Relaxed crystal structures

Cu2CdGeSe3S (Cm), relaxed in HSE06:
{"group": "Cm", "cell": {"a": 8.075, "b": 8.11, "c": 6.796, "beta": 125.96}, "sites": [["Cu", "4b", 0, 0.236, 0], ["Cd", "2a", 0.4889, 0, 0.4799], ["Ge", "2a", 0.9998, 0, 0.4838], ["Se", "2a", 0.6351, 0, 0.2153], ["Se", "4b", 0.1286, 0.23, 0.7521], ["S", "2a", 0.0957, 0, 0.2312]]}

Ga4GeSb2Te (I-42m), relaxed in HSE06:
{"group": "I-42m", "cell": {"a": 6.059, "c": 12.124}, "sites": [["Ga", "8i", 0.2286, 0.2286, 0.1225], ["Ge", "2a", 0, 0, 0], ["Sb", "4d", 0, 0.5, 0.25], ["Te", "2b", 0, 0, 0.5]]}

Ag2HgGeTe3Se (Cm), relaxed in HSE06:
{"group": "Cm", "cell": {"a": 8.807, "b": 8.887, "c": 7.657, "beta": 124.49}, "sites": [["Ag", "4b", 0, 0.2334, 0], ["Hg", "2a", 0.5218, 0, 0.4935], ["Ge", "2a", 0.0132, 0, 0.4759], ["Te", "2a", 0.6523, 0, 0.2266], ["Te", "4b", 0.121, 0.2306, 0.731], ["Se", "2a", 0.1281, 0, 0.2591]]}

Ga4GeSb2Te (I-4), relaxed in HSE06:
{"group": "I-4", "cell": {"a": 6.062, "c": 12.116}, "sites": [["Sb", "2a", 0, 0, 0], ["Sb", "2c", 0, 0.5, 0.25], ["Te", "2b", 0, 0, 0.5], ["Ge", "2d", 0, 0.5, 0.75], ["Ga", "8g", 0.2424, 0.2709, 0.6351]]}
